Relaxed crystal structures

TlSr2Nb3O10 (P4/mmm), relaxed in r2SCANh:
{"group": "P4/mmm", "cell": {"a": 3.918, "c": 15.168}, "sites": [["Tl", "1a", 0, 0, 0], ["Sr", "2g", 0, 0, 0.3538], ["Nb", "1d", 0.5, 0.5, 0.5], ["Nb", "2h", 0.5, 0.5, 0.2125], ["O", "2e", 0, 0.5, 0.5], ["O", "2h", 0.5, 0.5, 0.0967], ["O", "2h", 0.5, 0.5, 0.3718], ["O", "4i", 0, 0.5, 0.2399]]}

Tl4Sr8Nb11MoO39N (P1), relaxed in r2SCANh:
{"group": "P1", "cell": {"a": 7.724, "b": 7.745, "c": 15.644, "alpha": 89.49, "beta": 89.95, "gamma": 89.97}, "sites": [["Tl", "1a", 0.02, 0.99, 0], ["Tl", "1a", 0.5256, 1.1569, -0.0026], ["Tl", "1a", 0.0067, 0.4969, -0.0082], ["Tl", "1a", 0.5101, 0.6635, 0.0005], ["Sr", "1a", 0.0094, 0.0788, 0.3423], ["Sr", "1a", 0.5125, 0.0811, 0.3435], ["Sr", "1a", 0.0073, 0.5897, 0.342], ["Sr", "1a", 0.5135, 0.5912, 0.3431], ["Sr", "1a", 0.0092, 0.076, 0.6383], ["Sr", "1a", 0.513, 0.0788, 0.6386], ["Sr", "1a", 0.0072, 0.5827, 0.6382], ["Sr", "1a", 0.5137, 0.5832, 0.6389], ["Mo", "1a", 0.2698, 0.3495, 0.4922], ["Nb", "1a", 0.7771, 0.329, 0.492], ["Nb", "1a", 0.2645, 0.8481, 0.4928], ["Nb", "1a", 0.7588, 0.8336, 0.4927], ["Nb", "1a", 0.2592, 0.3336, 0.2019], ["Nb", "1a", 0.7573, 0.3356, 0.2044], ["Nb", "1a", 0.255, 0.8332, 0.2022], ["Nb", "1a", 0.7637, 0.8366, 0.201], ["Nb", "1a", 0.2566, 0.3235, 0.7817], ["Nb", "1a", 0.7581, 0.3257, 0.7792], ["Nb", "1a", 0.2588, 0.8233, 0.7793], ["Nb", "1a", 0.7594, 0.8262, 0.7804], ["O", "1a", 0.4998, 0.3934, 0.4919], ["O", "1a", 0.0125, 0.266, 0.494], ["O", "1a", 0.5078, 0.7643, 0.4932], ["O", "1a", 0.0097, 0.8899, 0.4951], ["O", "1a", 0.1956, 0.571, 0.4929], ["O", "1a", 0.3236, 0.0831, 0.4936], ["O", "1a", 0.821, 0.5775, 0.4936], ["O", "1a", 0.6961, 0.0798, 0.4932], ["O", "1a", 0.2556, 0.3198, 0.6102], ["O", "1a", 0.7572, 0.8261, 0.6179], ["O", "1a", 0.7502, 0.3278, 0.6159], ["O", "1a", 0.2591, 0.8216, 0.6169], ["O", "1a", 0.2521, 0.3216, 0.3758], ["O", "1a", 0.7614, 0.8302, 0.3702], ["O", "1a", 0.7543, 0.3325, 0.3696], ["O", "1a", 0.2558, 0.8268, 0.3712], ["O", "1a", 0.5075, 0.3338, 0.2354], ["O", "1a", 0.0093, 0.3367, 0.2344], ["O", "1a", 0.5097, 0.8363, 0.2385], ["N", "1a", 0.0096, 0.8354, 0.2268], ["O", "1a", 0.2642, 0.5794, 0.2357], ["O", "1a", 0.2623, 0.0877, 0.2344], ["O", "1a", 0.7546, 0.5827, 0.2331], ["O", "1a", 0.7567, 0.0882, 0.2347], ["O", "1a", 0.5066, 0.3234, 0.7509], ["O", "1a", 0.0086, 0.3281, 0.7474], ["O", "1a", 0.509, 0.8272, 0.7509], ["O", "1a", 0.0089, 0.8241, 0.7497], ["O", "1a", 0.2603, 0.5728, 0.749], ["O", "1a", 0.2567, 0.0754, 0.7496], ["O", "1a", 0.7575, 0.5757, 0.7508], ["O", "1a", 0.761, 0.0763, 0.7499], ["O", "1a", 0.2511, 0.3219, 0.8931], ["O", "1a", 0.7606, 0.8252, 0.8921], ["O", "1a", 0.7623, 0.3226, 0.8912], ["O", "1a", 0.2563, 0.8203, 0.8911], ["O", "1a", 0.2598, 0.336, 0.0897], ["O", "1a", 0.7483, 0.8414, 0.0873], ["O", "1a", 0.7565, 0.335, 0.0916], ["O", "1a", 0.2705, 0.8341, 0.0884]]}

Tl3BaSr8Nb12O39N (Pm), no spin, relaxed in r2SCANh:
{"group": "Pm", "cell": {"a": 7.807, "b": 7.792, "c": 15.31, "beta": 97.53}, "sites": [["Tl", "1a", 0, 0, 0], ["Tl", "1a", 0.4989, 0, 0.9984], ["Tl", "1b", 0.7398, 0.5, 0.9467], ["Ba", "1b", 0.2431, 0.5, 0.9606], ["Sr", "1a", 0.0828, 0, 0.3262], ["Sr", "1a", 0.1562, 0, 0.6206], ["Sr", "1a", 0.5795, 0, 0.3256], ["Sr", "1a", 0.6569, 0, 0.6214], ["Sr", "1b", 0.0826, 0.5, 0.3243], ["Sr", "1b", 0.1541, 0.5, 0.6179], ["Sr", "1b", 0.5776, 0.5, 0.3242], ["Sr", "1b", 0.6554, 0.5, 0.618], ["Nb", "2c", 0.2949, 0.2533, 0.1832], ["Nb", "2c", 0.368, 0.2492, 0.4746], ["Nb", "2c", 0.4412, 0.253, 0.7613], ["Nb", "2c", 0.795, 0.2493, 0.185], ["Nb", "2c", 0.8665, 0.2501, 0.4742], ["Nb", "2c", 0.9449, 0.2526, 0.7615], ["O", "1a", 0.3028, 0, 0.2208], ["O", "1a", 0.426, 0, 0.47], ["O", "1a", 0.4354, 0, 0.7454], ["O", "1a", 0.8041, 0, 0.2144], ["O", "1a", 0.8119, 0, 0.4728], ["O", "1a", 0.9413, 0, 0.7433], ["O", "1b", 0.3179, 0.5, 0.4827], ["O", "1b", 0.4358, 0.5, 0.7267], ["O", "1b", 0.8006, 0.5, 0.2122], ["O", "1b", 0.9265, 0.5, 0.4786], ["O", "1b", 0.9321, 0.5, 0.7285], ["O", "2c", 0.05, 0.2466, 0.2122], ["O", "2c", 0.121, 0.1946, 0.4781], ["O", "2c", 0.185, 0.2541, 0.7303], ["O", "2c", 0.2663, 0.2291, 0.065], ["O", "2c", 0.3339, 0.2609, 0.3488], ["O", "2c", 0.4108, 0.237, 0.604], ["O", "2c", 0.453, 0.2844, 0.8768], ["O", "2c", 0.5549, 0.244, 0.2143], ["O", "2c", 0.62, 0.3076, 0.4738], ["O", "2c", 0.688, 0.2499, 0.7414], ["O", "2c", 0.763, 0.2448, 0.0687], ["O", "2c", 0.8411, 0.2528, 0.3479], ["O", "2c", 0.8966, 0.2419, 0.6036], ["O", "2c", 0.9929, 0.2803, 0.8772], ["N", "1b", 0.3005, 0.5, 0.2]]}

RbTl3Sr8BiNb11O40 (Pm), relaxed in r2SCANh:
{"group": "Pm", "cell": {"a": 7.778, "b": 15.491, "c": 7.778, "beta": 90.03}, "sites": [["Rb", "1a", 0.0087, 0, 0.995], ["Tl", "1a", 0.5071, 0, 0.0813], ["Tl", "1a", 0.9179, 0, 0.4984], ["Tl", "1a", 0.4303, 0, 0.5683], ["Sr", "2c", -0.0015, 0.3537, 0.0003], ["Sr", "2c", 0.5023, 0.3535, -0.0005], ["Sr", "2c", -0.0009, 0.3535, 0.5033], ["Sr", "2c", 0.5026, 0.3533, 0.5031], ["Bi", "1b", 0.2497, 0.5, 0.2513], ["Nb", "1b", 0.7509, 0.5, 0.2541], ["Nb", "1b", 0.254, 0.5, 0.7496], ["Nb", "1b", 0.7527, 0.5, 0.7548], ["Nb", "2c", 0.2508, 0.2112, 0.2516], ["Nb", "2c", 0.7505, 0.2127, 0.2508], ["Nb", "2c", 0.2488, 0.2132, 0.7524], ["Nb", "2c", 0.7497, 0.2118, 0.7506], ["O", "1b", 0.507, 0.5, 0.3217], ["O", "1b", 0.9929, 0.5, 0.1781], ["O", "1b", 0.4993, 0.5, 0.688], ["O", "1b", -0.001, 0.5, 0.8116], ["O", "1b", 0.177, 0.5, 0.508], ["O", "1b", 0.3208, 0.5, 0.994], ["O", "1b", 0.8114, 0.5, 0.5003], ["O", "1b", 0.688, 0.5, 0], ["O", "2c", 0.2496, 0.3701, 0.2522], ["O", "2c", 0.7508, 0.3739, 0.2499], ["O", "2c", 0.2502, 0.3739, 0.7504], ["O", "2c", 0.7479, 0.3744, 0.7501], ["O", "2c", 0.5007, 0.2403, 0.2482], ["O", "2c", 0.0004, 0.2393, 0.2532], ["O", "2c", 0.5, 0.2397, 0.7532], ["O", "2c", -0.0004, 0.2418, 0.7492], ["O", "2c", 0.253, 0.2393, 0.5014], ["O", "2c", 0.2477, 0.241, 0.0014], ["O", "2c", 0.7486, 0.2407, 0.5007], ["O", "2c", 0.7527, 0.2402, 0.0007], ["O", "2c", 0.254, 0.0982, 0.2468], ["O", "2c", 0.75, 0.0988, 0.2504], ["O", "2c", 0.2462, 0.0995, 0.7542], ["O", "2c", 0.7551, 0.0988, 0.7478]]}

Tl4Sr8PdNb10WO40 (Pm), relaxed in r2SCANh:
{"group": "Pm", "cell": {"a": 7.727, "b": 15.565, "c": 7.698, "beta": 89.95}, "sites": [["Tl", "1a", 0, 0, 0.072], ["Tl", "1a", 0.5042, 0, 0.0594], ["Tl", "1a", -0.1675, 0, 0.5712], ["Tl", "1a", 0.3358, 0, 0.5587], ["Sr", "2c", -0.076, 0.3564, 0.0683], ["Sr", "2c", 0.4165, 0.3562, 0.0681], ["Sr", "2c", -0.0782, 0.3567, 0.5525], ["Sr", "2c", 0.4155, 0.3563, 0.5526], ["Pd", "1b", 0.1683, 0.5, 0.3106], ["Nb", "1b", 0.6678, 0.5, 0.3093], ["W", "1b", 0.1756, 0.5, 0.8093], ["Nb", "1b", 0.6775, 0.5, 0.8123], ["Nb", "2c", 0.1688, 0.212, 0.3108], ["Nb", "2c", 0.6689, 0.212, 0.3104], ["Nb", "2c", 0.167, 0.2111, 0.8105], ["Nb", "2c", 0.6672, 0.2155, 0.8105], ["O", "1b", 0.418, 0.5, 0.3688], ["O", "1b", 0.9172, 0.5, 0.2546], ["O", "1b", 0.4106, 0.5, 0.7551], ["O", "1b", -0.077, 0.5, 0.8663], ["O", "1b", 0.113, 0.5, 0.5668], ["O", "1b", 0.2214, 0.5, 1.0549], ["O", "1b", 0.7246, 0.5, 0.562], ["O", "1b", 0.6068, 0.5, 0.0591], ["O", "2c", 0.1685, 0.3714, 0.3104], ["O", "2c", 0.6681, 0.3746, 0.3103], ["O", "2c", 0.1651, 0.3793, 0.8114], ["O", "2c", 0.6646, 0.3761, 0.8105], ["O", "2c", 0.4184, 0.2399, 0.3084], ["O", "2c", -0.0812, 0.2401, 0.3127], ["O", "2c", 0.4158, 0.2436, 0.8129], ["O", "2c", -0.0811, 0.244, 0.808], ["O", "2c", 0.1709, 0.2415, 0.5612], ["O", "2c", 0.1656, 0.2408, 0.0601], ["O", "2c", 0.6665, 0.2432, 0.5596], ["O", "2c", 0.6702, 0.2433, 0.0613], ["O", "2c", 0.1685, 0.0988, 0.3112], ["O", "2c", 0.6692, 0.0989, 0.3097], ["O", "2c", 0.1665, 0.0983, 0.8096], ["O", "2c", 0.6673, 0.1022, 0.8106]]}

Tl3BaSr8PdNb11O40 (Pm), relaxed in r2SCANh:
{"group": "Pm", "cell": {"a": 7.765, "b": 15.154, "c": 7.764, "beta": 89.98}, "sites": [["Ba", "1a", -0.0056, 0, -0.005], ["Tl", "1a", 0.496, 0, 0.0807], ["Tl", "1a", 0.0812, 0, 0.4969], ["Tl", "1a", 0.5881, 0, 0.5863], ["Sr", "2c", 0.0074, 0.3599, 0.0061], ["Sr", "2c", 0.4954, 0.3572, 0.0071], ["Sr", "2c", 0.0056, 0.3579, 0.4943], ["Sr", "2c", 0.4947, 0.3548, 0.4961], ["Pd", "1b", 0.251, 0.5, 0.2517], ["Nb", "1b", 0.7489, 0.5, 0.2535], ["Nb", "1b", 0.2527, 0.5, 0.7486], ["Nb", "1b", 0.7494, 0.5, 0.749], ["Nb", "2c", 0.2479, 0.2125, 0.2482], ["Nb", "2c", 0.7526, 0.212, 0.2482], ["Nb", "2c", 0.248, 0.212, 0.7528], ["Nb", "2c", 0.7537, 0.2159, 0.7537], ["O", "1b", 0.5008, 0.5, 0.3028], ["O", "1b", 0.9991, 0.5, 0.1995], ["O", "1b", 0.5012, 0.5, 0.6924], ["O", "1b", 0.0002, 0.5, 0.8014], ["O", "1b", 0.1971, 0.5, 0.5008], ["O", "1b", 0.3008, 0.5, 0.999], ["O", "1b", 0.8085, 0.5, 0.5006], ["O", "1b", 0.6996, 0.5, -0.0005], ["O", "2c", 0.2542, 0.3677, 0.2543], ["O", "2c", 0.7456, 0.3712, 0.2565], ["O", "2c", 0.2567, 0.3712, 0.7465], ["O", "2c", 0.7436, 0.3717, 0.7439], ["O", "2c", 0.4999, 0.2319, 0.245], ["O", "2c", -0.0002, 0.2422, 0.2524], ["O", "2c", 0.5, 0.2331, 0.7539], ["O", "2c", 0.0005, 0.2465, 0.7474], ["O", "2c", 0.2517, 0.2318, 0.5], ["O", "2c", 0.246, 0.2423, 0], ["O", "2c", 0.7466, 0.2329, 0.5001], ["O", "2c", 0.7542, 0.2466, 0.0006], ["O", "2c", 0.229, 0.0954, 0.2293], ["O", "2c", 0.7696, 0.0959, 0.2231], ["O", "2c", 0.2228, 0.096, 0.7697], ["O", "2c", 0.7723, 0.098, 0.7721]]}

Tl4Sr8PdNb10WO40 (P4/m), relaxed in r2SCANh:
{"group": "P4/m", "cell": {"a": 7.717, "c": 15.513}, "sites": [["Tl", "4j", 0.301, 0.1982, 0], ["Sr", "8l", 0.2422, 0.2425, 0.3563], ["Pd", "1b", 0, 0, 0.5], ["W", "1d", 0.5, 0.5, 0.5], ["Nb", "2f", 0, 0.5, 0.5], ["Nb", "2g", 0, 0, 0.2097], ["Nb", "2h", 0.5, 0.5, 0.2129], ["Nb", "4i", 0, 0.5, 0.2133], ["O", "4k", 0.2518, 0.0521, 0.5], ["O", "4k", 0.7434, 0.5545, 0.5], ["O", "2g", 0, 0, 0.371], ["O", "2h", 0.5, 0.5, 0.3794], ["O", "4i", 0, 0.5, 0.3747], ["O", "8l", 0.25, 0.9983, 0.2397], ["O", "8l", 0.7504, 0.4975, 0.2437], ["O", "2g", 0, 0, 0.097], ["O", "2h", 0.5, 0.5, 0.1004], ["O", "4i", 0, 0.5, 0.099]]}

Tl4Sr8PdNb11O39F (P4), relaxed in r2SCANh:
{"group": "P4", "cell": {"a": 7.736, "c": 15.476}, "sites": [["Tl", "4d", 0.3067, 0.2006, 0], ["Sr", "4d", 0.2457, 0.2467, 0.3559], ["Sr", "4d", 0.2515, 0.2525, 0.6421], ["Pd", "1a", 0, 0, 0.496], ["Nb", "1b", 0.5, 0.5, 0.498], ["Nb", "2c", 0, 0.5, 0.4989], ["Nb", "1a", 0, 0, 0.2074], ["Nb", "1a", 0, 0, 0.7916], ["Nb", "1b", 0.5, 0.5, 0.2132], ["Nb", "1b", 0.5, 0.5, 0.7866], ["Nb", "2c", 0, 0.5, 0.2133], ["Nb", "2c", 0, 0.5, 0.784], ["O", "4d", 0.2498, 0.0567, 0.5], ["O", "4d", 0.7499, 0.5573, 0.4995], ["O", "1a", 0, 0, 0.3732], ["F", "1a", 0, 0, 0.6302], ["O", "1b", 0.5, 0.5, 0.3737], ["O", "1b", 0.5, 0.5, 0.6246], ["O", "2c", 0, 0.5, 0.3732], ["O", "2c", 0, 0.5, 0.6258], ["O", "4d", 0.2489, 0.9979, 0.2394], ["O", "4d", 0.751, 0.497, 0.2419], ["O", "4d", 0.248, 0.9977, 0.7569], ["O", "4d", 0.7502, 0.4969, 0.7568], ["O", "1a", 0, 0, 0.0948], ["O", "1a", 0, 0, 0.904], ["O", "1b", 0.5, 0.5, 0.1], ["O", "1b", 0.5, 0.5, 0.8997], ["O", "2c", 0, 0.5, 0.0985], ["O", "2c", 0, 0.5, 0.8985]]}

Tl4Sr8AuNb11O40 (P4/m), relaxed in r2SCAN:
{"group": "P4/m", "cell": {"a": 7.743, "c": 15.575}, "sites": [["Tl", "4j", 0.3028, 0.201, 0], ["Sr", "8l", 0.2468, 0.2484, 0.3547], ["Au", "1b", 0, 0, 0.5], ["Nb", "1d", 0.5, 0.5, 0.5], ["Nb", "2f", 0, 0.5, 0.5], ["Nb", "2g", 0, 0, 0.2088], ["Nb", "2h", 0.5, 0.5, 0.2122], ["Nb", "4i", 0, 0.5, 0.2122], ["O", "4k", 0.2485, 0.0658, 0.5], ["O", "4k", 0.7511, 0.5596, 0.5], ["O", "2g", 0, 0, 0.3713], ["O", "2h", 0.5, 0.5, 0.3751], ["O", "4i", 0, 0.5, 0.3745], ["O", "8l", 0.2499, 0.9981, 0.2395], ["O", "8l", 0.7508, 0.4971, 0.2415], ["O", "2g", 0, 0, 0.0963], ["O", "2h", 0.5, 0.5, 0.0993], ["O", "4i", 0, 0.5, 0.0978]]}

Tl4Sr8Nb11ReO40 (P4), relaxed in r2SCAN:
{"group": "P4", "cell": {"a": 7.795, "c": 15.342}, "sites": [["Tl", "4d", 0.3157, 0.2053, 0], ["Sr", "4d", 0.2501, 0.2501, 0.3556], ["Sr", "4d", 0.2524, 0.2531, 0.6463], ["Nb", "1a", 0, 0, 0.5019], ["Nb", "1b", 0.5, 0.5, 0.5004], ["Nb", "2c", 0, 0.5, 0.5016], ["Nb", "1a", 0, 0, 0.2104], ["Re", "1a", 0, 0, 0.7784], ["Nb", "1b", 0.5, 0.5, 0.2134], ["Nb", "1b", 0.5, 0.5, 0.7891], ["Nb", "2c", 0, 0.5, 0.2145], ["Nb", "2c", 0, 0.5, 0.7846], ["O", "4d", 0.2494, 0.058, 0.5038], ["O", "4d", 0.7504, 0.5582, 0.5008], ["O", "1a", 0, 0, 0.3777], ["O", "1a", 0, 0, 0.635], ["O", "1b", 0.5, 0.5, 0.3734], ["O", "1b", 0.5, 0.5, 0.6269], ["O", "2c", 0, 0.5, 0.3746], ["O", "2c", 0, 0.5, 0.6292], ["O", "4d", 0.2497, 0.9982, 0.2419], ["O", "4d", 0.7504, 0.4974, 0.2418], ["O", "4d", 0.2481, 0.9981, 0.7589], ["O", "4d", 0.7489, 0.4973, 0.7592], ["O", "1a", 0, 0, 0.0963], ["O", "1a", 0, 0, 0.8887], ["O", "1b", 0.5, 0.5, 0.0983], ["O", "1b", 0.5, 0.5, 0.9044], ["O", "2c", 0, 0.5, 0.0983], ["O", "2c", 0, 0.5, 0.901]]}

Tl4Sr8PdUNb10O40 (P4/m), relaxed in r2SCANh:
{"group": "P4/m", "cell": {"a": 7.776, "c": 15.489}, "sites": [["Tl", "4j", 0.3041, 0.197, 0], ["Sr", "8l", 0.2373, 0.2389, 0.3542], ["Pd", "1b", 0, 0, 0.5], ["U", "1d", 0.5, 0.5, 0.5], ["Nb", "2f", 0, 0.5, 0.5], ["Nb", "2g", 0, 0, 0.208], ["Nb", "2h", 0.5, 0.5, 0.2124], ["Nb", "4i", 0, 0.5, 0.2136], ["O", "4k", 0.2519, 0.0595, 0.5], ["O", "4k", 0.7563, 0.5746, 0.5], ["O", "2g", 0, 0, 0.3703], ["O", "2h", 0.5, 0.5, 0.3737], ["O", "4i", 0, 0.5, 0.3737], ["O", "8l", 0.2493, 0.9986, 0.238], ["O", "8l", 0.7506, 0.4974, 0.2423], ["O", "2g", 0, 0, 0.0955], ["O", "2h", 0.5, 0.5, 0.0999], ["O", "4i", 0, 0.5, 0.0991]]}

Tl4Sr8PdNb10MoO40 (P4/m), relaxed in r2SCANh:
{"group": "P4/m", "cell": {"a": 7.715, "c": 15.517}, "sites": [["Tl", "4j", 0.3012, 0.1971, 0], ["Sr", "8l", 0.2423, 0.2426, 0.3568], ["Pd", "1b", 0, 0, 0.5], ["Mo", "1d", 0.5, 0.5, 0.5], ["Nb", "2f", 0, 0.5, 0.5], ["Nb", "2g", 0, 0, 0.2101], ["Nb", "2h", 0.5, 0.5, 0.2127], ["Nb", "4i", 0, 0.5, 0.2138], ["O", "4k", 0.2514, 0.0533, 0.5], ["O", "4k", 0.7438, 0.5543, 0.5], ["O", "2g", 0, 0, 0.3712], ["O", "2h", 0.5, 0.5, 0.3804], ["O", "4i", 0, 0.5, 0.3746], ["O", "8l", 0.25, 0.9982, 0.24], ["O", "8l", 0.7502, 0.4973, 0.244], ["O", "2g", 0, 0, 0.0974], ["O", "2h", 0.5, 0.5, 0.1003], ["O", "4i", 0, 0.5, 0.0994]]}

Tl4Sr8GaNb10ReO40 (P4/m), relaxed in r2SCAN:
{"group": "P4/m", "cell": {"a": 7.749, "c": 15.472}, "sites": [["Tl", "4j", 0.2995, 0.1957, 0], ["Sr", "8l", 0.2387, 0.2369, 0.357], ["Ga", "1b", 0, 0, 0.5], ["Re", "1d", 0.5, 0.5, 0.5], ["Nb", "2f", 0, 0.5, 0.5], ["Nb", "2g", 0, 0, 0.2103], ["Nb", "2h", 0.5, 0.5, 0.2124], ["Nb", "4i", 0, 0.5, 0.2143], ["O", "4k", 0.2565, 0.0551, 0.5], ["O", "4k", 0.7375, 0.5559, 0.5], ["O", "2g", 0, 0, 0.3744], ["O", "2h", 0.5, 0.5, 0.3817], ["O", "4i", 0, 0.5, 0.3738], ["O", "8l", 0.2498, 0.9982, 0.2398], ["O", "8l", 0.7498, 0.4973, 0.2446], ["O", "2g", 0, 0, 0.0966], ["O", "2h", 0.5, 0.5, 0.0994], ["O", "4i", 0, 0.5, 0.0992]]}

Tl4Sr8RhNb10ReO40 (P4/m), relaxed in r2SCAN:
{"group": "P4/m", "cell": {"a": 7.745, "c": 15.512}, "sites": [["Tl", "4j", 0.2979, 0.1952, 0], ["Sr", "8l", 0.2383, 0.2377, 0.3563], ["Rh", "1b", 0, 0, 0.5], ["Re", "1d", 0.5, 0.5, 0.5], ["Nb", "2f", 0, 0.5, 0.5], ["Nb", "2g", 0, 0, 0.2103], ["Nb", "2h", 0.5, 0.5, 0.2122], ["Nb", "4i", 0, 0.5, 0.2134], ["O", "4k", 0.2543, 0.0475, 0.5], ["O", "4k", 0.7392, 0.5524, 0.5], ["O", "2g", 0, 0, 0.3671], ["O", "2h", 0.5, 0.5, 0.382], ["O", "4i", 0, 0.5, 0.3739], ["O", "8l", 0.2505, 0.9986, 0.2387], ["O", "8l", 0.7498, 0.4977, 0.2445], ["O", "2g", 0, 0, 0.0967], ["O", "2h", 0.5, 0.5, 0.0995], ["O", "4i", 0, 0.5, 0.0986]]}

Tl4Sr8InNb10ReO40 (P4/m), relaxed in r2SCAN:
{"group": "P4/m", "cell": {"a": 7.776, "c": 15.531}, "sites": [["Tl", "4j", 0.2936, 0.192, 0], ["Sr", "8l", 0.2435, 0.2397, 0.3535], ["In", "1b", 0, 0, 0.5], ["Re", "1d", 0.5, 0.5, 0.5], ["Nb", "2f", 0, 0.5, 0.5], ["Nb", "2g", 0, 0, 0.2121], ["Nb", "2h", 0.5, 0.5, 0.2102], ["Nb", "4i", 0, 0.5, 0.2123], ["O", "4k", 0.2639, 0.0726, 0.5], ["O", "4k", 0.7365, 0.5607, 0.5], ["O", "2g", 0, 0, 0.3631], ["O", "2h", 0.5, 0.5, 0.3817], ["O", "4i", 0, 0.5, 0.374], ["O", "8l", 0.2517, 0.9983, 0.2379], ["O", "8l", 0.7494, 0.4978, 0.2428], ["O", "2g", 0, 0, 0.0981], ["O", "2h", 0.5, 0.5, 0.098], ["O", "4i", 0, 0.5, 0.0978]]}

Tl4Sr8AlNb10ReO40 (P4/m), relaxed in r2SCANh:
{"group": "P4/m", "cell": {"a": 7.716, "c": 15.439}, "sites": [["Tl", "4j", 0.3002, 0.1962, 0], ["Sr", "8l", 0.237, 0.236, 0.3582], ["Al", "1b", 0, 0, 0.5], ["Re", "1d", 0.5, 0.5, 0.5], ["Nb", "2f", 0, 0.5, 0.5], ["Nb", "2g", 0, 0, 0.2106], ["Nb", "2h", 0.5, 0.5, 0.2132], ["Nb", "4i", 0, 0.5, 0.2149], ["O", "4k", 0.2525, 0.0454, 0.5], ["O", "4k", 0.7377, 0.552, 0.5], ["O", "2g", 0, 0, 0.3779], ["O", "2h", 0.5, 0.5, 0.3823], ["O", "4i", 0, 0.5, 0.3742], ["O", "8l", 0.2496, 0.9983, 0.2407], ["O", "8l", 0.7499, 0.4974, 0.2454], ["O", "2g", 0, 0, 0.0972], ["O", "2h", 0.5, 0.5, 0.1003], ["O", "4i", 0, 0.5, 0.1]]}
